Relaxed structures: CoHf on amorphous HfSiO4

The learned potential PET-MAD made the oxide and the electrode by melting and quenching. DFT then relaxed the atoms toward forces of 0.1 eV/Å.

A periodic stack of oxide and electrode (Co36Hf55O76Si19), relaxed in r2SCAN:
186
Lattice="10.5 0 0 0 10.5 0 0 0 25.3445" pbc="T T T"
O 4.955 3.29 0.067
Si 3.383 3.696 0.199
O 6.919 4.918 0.211
O 2.934 5.27 0.178
Si 6.051 6.307 0.187
O 2.88 7.99 0.192
Si 6.577 3.33 0.274
Si 2.459 9.559 0.336
O 6.98 7.509 0.7
O 10.058 5.543 0.868
Si 3.275 6.62 1.036
Si 9.92 9.878 0.999
O 6.328 10.297 0.985
O 3.577 10.386 1.163
O 4.858 6.387 1.309
O 1.084 9.828 1.268
O 2.945 3.114 1.642
O 7.178 2.731 1.653
O 9.176 8.628 1.655
O 9.584 0.624 1.975
Si 4.981 10.449 1.953
Hf 7.278 8.696 2.231
O 10.429 2.793 2.403
O 2.483 6.754 2.402
Hf 10.293 4.753 2.659
O 4.993 1.191 2.949
O 5.187 9.094 2.854
Hf 8.488 2.15 2.986
Hf 0.795 0.811 3.201
Si 2.785 3.39 3.202
O 1.701 4.533 3.482
O 7.669 10.477 3.534
O 2.404 1.905 3.821
O 8.714 4.066 3.78
O 0.024 6.355 3.935
O 6.939 7.614 3.932
O 4.118 3.661 4.079
Hf 2.321 6.517 4.376
O 0.891 9.872 4.369
O 9.974 1.498 4.629
O 4.455 6.435 4.568
O 2.968 8.463 4.626
Hf 4.356 1.63 4.787
Hf 4.911 8.381 4.802
O 7.389 2.076 4.898
Si 7.291 0.424 5.041
O 6.899 5.334 5.433
Si 7.258 6.901 5.368
O 5.771 10.456 5.404
Si 10.161 6.532 5.51
O 8.774 7.326 5.742
O 3.269 0.388 5.892
Hf 4.594 4.859 5.945
O 0.966 7.399 5.909
Hf 8.281 3.793 5.957
O 2.617 5.202 5.952
O 9.997 5.013 6.112
Si 9.773 1.017 6.194
O 5.113 2.832 6.214
Hf 1.842 9.31 6.163
O 8.432 10.487 6.161
O 6.25 7.733 6.364
O 0.505 0.28 6.916
O 9.4 2.391 6.975
Hf 4.336 0.017 7.711
Co 2.74 6.119 7.666
Hf 5.864 2.785 8.144
Hf 0.348 4.593 8.135
Hf 4.953 7.247 8.238
Hf 7.977 8.969 8.304
Co 2.893 8.798 8.519
Co 9.426 6.755 8.813
Hf 1.328 0.372 9.015
Hf 7.647 5.116 9.058
Co 6.324 0.576 9.19
Hf 3.407 4.435 9.281
Co 3.795 1.791 9.417
Hf 9.083 2.426 9.77
Hf 1.169 7.178 9.752
Co 1.196 2.965 9.894
Co 9.982 9.118 9.931
Co 6.36 8.06 10.086
Co 3.61 7.126 10.352
Co 10.154 4.896 10.464
Hf 4.436 9.832 10.695
Hf 7.941 10.203 10.937
Hf 5.877 2.381 11.059
Hf 8.476 7.118 11.078
Co 1.885 9.439 11.087
Co 10.43 0.745 11.17
Hf 5.516 5.648 11.167
Co 7.946 4.299 11.403
Hf 2.474 1.722 11.632
Hf 2.017 5.066 11.877
Co 0.177 3.037 12.204
Co 4.026 3.668 12.209
Hf 0.187 8.284 12.617
Co 6.148 0.306 12.707
Hf 3.19 7.832 12.816
Hf 6.261 8.271 12.921
Hf 8.357 1.984 12.966
Co 3.323 10.335 13.146
Co 7.058 5.863 13.174
Co 6.461 3.616 13.271
Hf 9.793 5.191 13.268
Co 8.604 9.816 13.26
Hf 0.531 0.555 13.741
Co 8.474 7.465 14.049
Hf 4.804 1.843 14.1
Hf 4.607 5.228 14.176
Hf 1.948 3.356 14.33
Co 1.912 6.074 14.3
Co 1.649 8.658 14.664
Co 4.804 9.393 14.683
Co 9.789 3.074 14.754
Co 10.476 6.912 15.235
Co 9.839 9.117 15.19
Co 7.186 2.161 15.288
Hf 7.55 4.687 15.339
Hf 7.127 10.073 15.29
Co 3.895 7.309 15.427
Co 9.245 0.952 15.481
Co 6.35 7.305 15.529
Hf 2.832 0.197 15.791
Co 5.219 3.542 16.019
Co 2.896 4.998 16.248
Co 0.698 1.916 16.297
Hf 0.211 4.716 16.356
Co 5.064 1.09 16.477
Hf 8.52 7.498 16.684
Hf 2.004 7.378 16.881
Hf 5.217 5.664 17.147
Hf 4.911 8.924 17.124
Hf 0.228 10.08 17.211
Hf 3.076 2.858 17.527
Co 2.597 9.664 17.976
O 9.307 4.16 18.172
Hf 10.327 2.355 18.486
O 8.813 6.779 18.821
O 9.834 0.376 18.961
Si 8.341 5.14 19.033
O 6.72 4.938 19.087
O 1.628 2.232 19.307
O 3.741 3.392 19.719
O 7.476 10.468 20.023
O 5.873 2.071 20.299
Si 8.979 0.489 20.354
Si 9.444 6.786 20.414
Hf 5.589 4.011 20.55
Si 2.559 2.656 20.573
O 8.985 5.207 20.562
O 0.514 6.977 20.628
O 9.014 2.112 20.659
Si 6.292 0.658 20.903
O 5.078 10.126 21.115
O 8.586 7.794 21.297
O 1.686 3.705 21.427
O 2.983 1.444 21.577
O 9.62 10.179 21.562
O 4.502 5.252 21.758
O 6.165 7.264 21.842
O 1.704 9.364 21.903
O 6.957 3.937 21.967
O 7.069 1.047 22.347
Hf 1.562 7.344 22.278
Hf 3.538 10.186 22.353
Si 4.863 6.609 22.547
O 3.605 7.677 22.47
Hf 8.331 2.788 22.588
Si 7.553 7.703 22.554
O 10.48 1.747 23.111
Hf 1.018 3.484 23.218
Hf 0.221 10.197 23.165
O 1.119 5.615 23.336
O 7.33 9.069 23.376
O 9.55 4.163 23.545
O 8.139 6.611 23.582
O 0.183 7.974 23.596
O 4.826 0.053 23.852
O 5.274 6.437 24.116
Hf 6.671 0.194 24.206
O 2.13 10.194 24.237
Hf 9.869 6.074 24.326
O 2.499 3.001 24.408
O 7.262 2.35 24.469
O 9.517 10.213 24.836

A periodic stack of oxide and electrode (Co36Hf55O76Si19), relaxed in r2SCAN:
186
Lattice="10.5 0 0 0 10.5 0 0 0 26.0262" pbc="T T T"
Si 4.902 5.813 0.147
Si 9.762 6.769 0.145
O 6.779 1.308 0.403
Si 2.289 7.121 0.434
O 4.523 0.079 0.455
O 9.345 8.325 0.547
Hf 6.353 3.353 0.585
O 9.631 0.776 0.7
O 5.986 6.824 0.736
O 2.4 8.642 1.007
O 6.769 9.288 0.977
Si 5.955 0.183 1.227
O 4.555 4.609 1.204
Hf 2.709 0.4 1.361
O 9.487 6.093 1.641
Si 6.286 7.955 1.827
O 2.541 6.288 1.871
O 3.203 2.154 2.016
O 0.781 3.977 2.047
Hf 2.696 4.071 2.224
Si 9.851 0.902 2.299
O 7.068 4.007 2.388
O 0.976 0.679 2.664
O 4.957 8.325 2.675
O 5.842 0.491 2.786
O 7.452 7.58 2.833
Hf 9.303 8.116 2.819
O 9.339 2.299 2.911
Hf 9.482 4.305 2.862
O 9.161 10.055 2.891
Hf 2.922 7.859 3.104
O 3.142 9.919 3.262
O 0.96 8.106 3.639
Si 6.511 4.283 3.942
O 5.681 5.736 3.937
O 2.954 4.33 4.121
O 10.442 5.354 4.274
Hf 5.193 9.964 4.335
Hf 1.962 0.588 4.576
O 5.685 3.099 4.614
O 7.931 4.585 4.694
O 3.677 7.201 4.807
O 9.298 8.156 4.869
O 1.524 2.386 5.129
Si 5.242 6.777 5.118
Si 0.344 8.383 5.185
O 3.848 0.669 5.301
O 5.948 8.259 5.313
Si 2.441 3.667 5.499
O 6.424 0.315 5.629
O 0.937 9.802 5.645
Si 0.232 5.618 5.817
O 0.879 7.147 6.139
O 1.489 4.719 6.318
Hf 5.33 1.916 6.383
O 5.609 5.952 6.493
O 3.611 3.274 6.555
O 9.438 5.534 6.771
Hf 7.439 4.951 6.896
O 6.812 3.131 7.126
Hf 6.82 9.416 7.252
Hf 2.026 6.874 8.243
Hf 3.337 3.874 8.611
Hf 5.204 6.534 8.579
Co 5.322 0.821 8.683
Hf 9.364 6.426 8.768
Co 5.04 9.142 8.912
Hf 9.741 1.089 9.066
Co 7.285 7.854 9.159
Co 9.335 9.171 9.217
Co 3.118 0.363 9.261
Hf 6.58 2.92 9.257
Co 1.095 4.761 9.398
Co 7.395 5.335 9.514
Co 9.322 3.684 9.732
Co 3.34 8.115 9.871
Co 4.128 2.305 10.152
Co 0.67 7.144 10.172
Hf 7.179 10.364 10.194
Hf 1.31 9.532 10.397
Co 5.081 4.647 10.48
Hf 1.512 2.414 10.645
Hf 2.912 5.805 11.023
Hf 5.599 7.668 11.286
Co 9.9 0.179 11.422
Hf 4.178 0.052 11.506
Hf 8.975 8.097 11.456
Hf 8.581 2.253 11.656
Hf 10.266 4.928 11.709
Co 6.089 2.147 11.935
Hf 6.969 4.911 12.215
Co 1.873 0.598 12.393
Co 0.837 7.222 12.384
Co 3.122 8.227 12.49
Co 6.4 10.127 12.52
Hf 4.01 3.389 12.574
Co 1.534 3.534 12.851
Co 7.282 7.623 13.229
Co 10.299 1.712 13.272
Co 4.79 6.009 13.284
Hf 0.81 9.338 13.691
Hf 2.172 5.761 14.027
Hf 9.565 6.765 14.243
Hf 8.208 10.045 14.151
Co 3.348 10.125 14.248
Hf 5.269 8.531 14.288
Hf 5.34 1.265 14.448
Hf 8.577 3.357 14.549
Co 6.017 3.764 14.501
Hf 1.852 1.697 14.719
Co 7.13 5.913 14.733
Co 0.443 4.122 14.927
Co 3.538 3.643 15.142
Co 3.04 7.833 15.166
Co 10.029 0.642 15.476
Hf 4.766 5.761 15.842
Co 9.849 8.691 15.997
Co 1.68 9.731 16.005
Co 7.386 1.922 16.241
Co 6.264 10.046 16.198
Hf 7.474 7.681 16.352
Co 3.488 1.065 16.543
Co 7.235 4.434 16.717
Co 10.016 2.675 16.845
Hf 9.569 5.216 16.837
Hf 1.853 3.902 16.892
Hf 1.486 7.434 16.975
Hf 5.225 2.849 17.103
Hf 4.059 9.221 17.192
Hf 8.459 10.443 17.256
Hf 0.956 0.879 17.654
Hf 8.15 2.918 18.477
O 2.992 7.678 18.59
Si 3.679 1.127 18.678
O 4.748 2.341 19.219
O 2.131 1.382 19.373
O 4.128 10.146 19.415
Si 3.204 6.92 19.975
O 1.99 5.88 20.227
O 4.718 6.347 20.26
O 7.346 2.618 20.479
O 10.095 1.718 20.939
Hf 5.368 2.594 21.228
Hf 1.497 1.727 21.284
O 3.077 7.918 21.345
O 3.772 1.419 21.394
Hf 3.962 9.945 21.448
O 1.618 3.683 21.547
Si 1.342 5.244 21.596
Si 5.402 5.896 21.678
O 6.968 5.694 21.781
O 8.256 10.281 21.841
O 10.346 5.777 21.885
O 5.793 9.27 21.918
O 1.86 10.193 21.853
Hf 8.436 1.73 21.995
O 4.768 4.386 21.963
O 6.399 1.549 22.617
Si 7.267 9.274 22.634
O 2.337 5.775 22.82
O 8.028 7.866 22.841
Hf 8.65 5.973 22.898
O 4.714 6.739 22.934
Si 3.136 7.181 22.88
O 8.698 3.769 23.191
O 1.3 1.658 23.38
O 3.858 10.454 23.623
Hf 1.742 10.093 23.828
O 2.479 8.205 23.886
Hf 4.182 3.902 23.97
O 8.741 1.47 24.172
O 7.033 9.896 24.193
Hf 5.402 0.937 24.279
O 10.379 9.662 24.337
Si 9.008 3.024 24.617
Si 1.397 2.391 24.824
O 2.503 3.536 24.918
O 9.042 6.175 24.868
O 5.683 4.945 25.037
O 0.019 3.13 25.182
O 4.946 2.585 25.317
Hf 8.835 10.107 25.368
O 3.578 6.57 25.613
O 1.817 0.998 25.657
O 8.067 3.604 25.784
O 0.874 6.715 25.856

A periodic stack of oxide and electrode (Co36Hf55O76Si19), relaxed in r2SCAN:
186
Lattice="10.5 0 0 0 10.5 0 0 0 26.0097" pbc="T T T"
O 9.708 3.264 0.103
O 4.269 9.632 0.101
Si 9.218 8.583 0.253
O 2.295 2.833 0.472
O 8.877 10.171 0.531
Hf 7.967 3.896 0.722
O 6.042 7.322 0.81
O 1.7 0.07 0.94
O 4.74 1.493 1.077
Hf 0.577 4.115 1.193
O 3.043 7.627 1.264
O 7.525 1.913 1.558
O 9.073 7.742 1.606
Si 7.989 0.329 1.694
Hf 2.623 1.457 1.932
Hf 5.133 8.691 1.9
O 6.181 4.168 2.034
O 9.217 4.832 1.998
O 6.577 10.081 2.002
O 1.089 5.979 2.362
O 0.908 2.573 2.584
Si 2.434 6.891 2.612
Hf 5.753 2.3 2.808
O 3.747 9.991 2.787
O 8.907 0.295 3.062
Hf 9.522 6.532 3.111
O 3.806 2.749 3.165
O 3.734 6.098 3.205
O 1.867 8.244 3.438
Hf 5.718 5.551 3.59
O 5.657 7.852 3.665
O 7.585 6.253 3.783
O 2.009 0.641 3.984
Si 2.674 9.596 3.957
O 9.047 8.337 4.245
Hf 0.24 1.914 4.4
O 6.467 3.642 4.446
Si 8.947 9.945 4.466
O 5.358 1.304 4.58
O 9.021 2.837 4.56
O 10.046 5.692 4.86
Hf 3.522 2.247 5.177
Hf 7.124 7.817 5.185
O 7.495 9.917 5.228
O 10.113 0.199 5.258
Si 7.721 3.242 5.43
O 3.239 9.228 5.4
O 1.536 2.909 5.538
O 5.597 6.125 5.612
O 2.301 6.249 5.662
Hf 3.884 7.36 5.948
O 3.951 3.918 6.094
O 8.095 4.539 6.336
Si 9.301 5.644 6.268
Hf 5.896 0.374 6.427
O 7.385 1.994 6.447
O 5.721 8.711 6.468
O 8.573 7.083 6.646
O 3.936 1.13 6.766
Hf 1.997 4.678 6.759
O 10.465 5.25 7.346
Hf 5.066 4.848 7.681
Co 3.588 6.751 8.324
Hf 8.328 1.439 8.435
Hf 9.211 8.041 8.586
Hf 5.481 8.381 8.556
Hf 2.349 9.038 8.747
Hf 3.746 1.859 8.755
Co 6.128 2.771 8.756
Co 5.946 0.329 8.944
Co 10.297 0.019 9.142
Co 1.189 2.454 9.099
Co 2.849 4.595 9.101
Hf 0.144 5.009 9.449
Co 7.715 9.614 9.543
Co 2.006 6.806 9.971
Co 7.088 7.099 9.973
Co 9.541 2.477 10.278
Co 4.056 10.274 10.302
Co 4.982 3.738 10.446
Hf 7.478 4.529 10.45
Co 0.405 8.43 10.43
Hf 1.589 0.585 10.741
Hf 4.611 6.156 10.702
Hf 6.585 1.643 11.095
Hf 2.063 3.354 11.253
Hf 9.175 10.375 11.379
Hf 8.996 7.164 11.544
Hf 6.081 8.977 11.52
Co 10.04 4.373 11.76
Hf 2.814 8.533 11.774
Co 4.312 2.092 12.013
Co 0.075 2.03 12.313
Hf 1.296 6.071 12.271
Co 8.355 2.907 12.431
Co 3.716 4.616 12.524
Co 6.486 6.605 12.526
Co 3.612 0.119 12.813
Co 8.297 5.218 13.041
Co 10.466 8.672 13.222
Hf 6.125 3.775 13.402
Co 4.753 8.719 13.638
Hf 1.298 0.398 13.785
Hf 7.496 8.466 14.145
Hf 5.676 0.694 14.227
Hf 8.781 1.213 14.218
Hf 3.216 2.817 14.293
Hf 0.258 3.59 14.302
Hf 4.587 6.197 14.312
Co 2.071 5.414 14.512
Hf 9.871 6.603 14.703
Hf 2.049 8.099 14.817
Co 8.387 3.733 14.93
Co 7.229 6.005 15
Co 3.543 0.257 15.596
Hf 5.024 8.578 16.038
Hf 9.905 9.636 16.024
Co 0.965 1.27 16.101
Co 7.274 1.712 16.124
Co 4.928 2.519 16.062
Co 7.365 9.918 16.128
Co 3.842 4.543 16.24
Hf 6.692 4.239 16.739
Co 9.247 5.205 16.692
Co 3.099 6.922 16.679
Co 5.379 6.305 16.843
Co 0.494 7.625 16.811
Hf 1.284 5.147 16.856
Hf 9.489 2.518 17.077
Hf 7.772 7.337 17.251
Hf 2.26 9.757 17.338
Hf 5.368 0.574 17.504
Hf 2.848 2.43 17.507
O 1.311 3.862 18.559
Si 9.279 5.249 18.902
O 8.764 3.611 19.164
O 7.935 9.118 19.281
O 8.079 6.387 19.354
O 3.395 3.115 19.525
O 5.904 0.348 19.676
O 6.306 3.091 19.912
Si 2.109 4.053 19.941
O 8.336 1.262 20.027
Si 7.428 10.432 20.073
Si 7.865 2.809 20.243
O 2.628 5.53 20.329
Hf 4.779 1.975 20.414
O 10.154 5.328 20.383
Hf 7.881 7.756 20.786
O 1.44 3.323 21.244
O 2.464 8.013 21.291
O 6.219 7.146 21.581
O 7.499 9.793 21.628
Si 2.554 6.448 21.661
O 2.655 1.053 21.827
O 8.168 3.201 21.77
O 9.481 7.408 21.811
Si 10.142 5.927 21.911
O 3.939 3.181 22.125
O 5.905 1.578 22.229
Si 2.4 2.594 22.324
Hf 2.904 9.609 22.344
O 1.18 6 22.451
O 3.916 6.191 22.56
O 4.791 9.404 22.673
O 6.29 4.843 22.757
Si 5.518 6.35 22.774
Si 7.848 4.155 23.031
O 9.114 5.163 22.992
Hf 6.296 10.429 23.186
Hf 5.247 3.05 23.708
O 1.924 2.897 23.827
O 2.26 9.28 24.06
O 5.886 7.003 24.2
O 7.301 3.223 24.271
O 4.488 1.33 24.449
O 4.038 4.09 24.842
Si 2.474 3.753 25.132
O 6.5 0.162 25.172
O 8.073 8.048 25.199
Si 6.89 6.954 25.502
O 1.515 4.955 25.602
O 7.517 5.484 25.652
O 0.226 8.418 25.745
Si 5.02 0.526 25.78
Hf 2.099 8.961 25.992
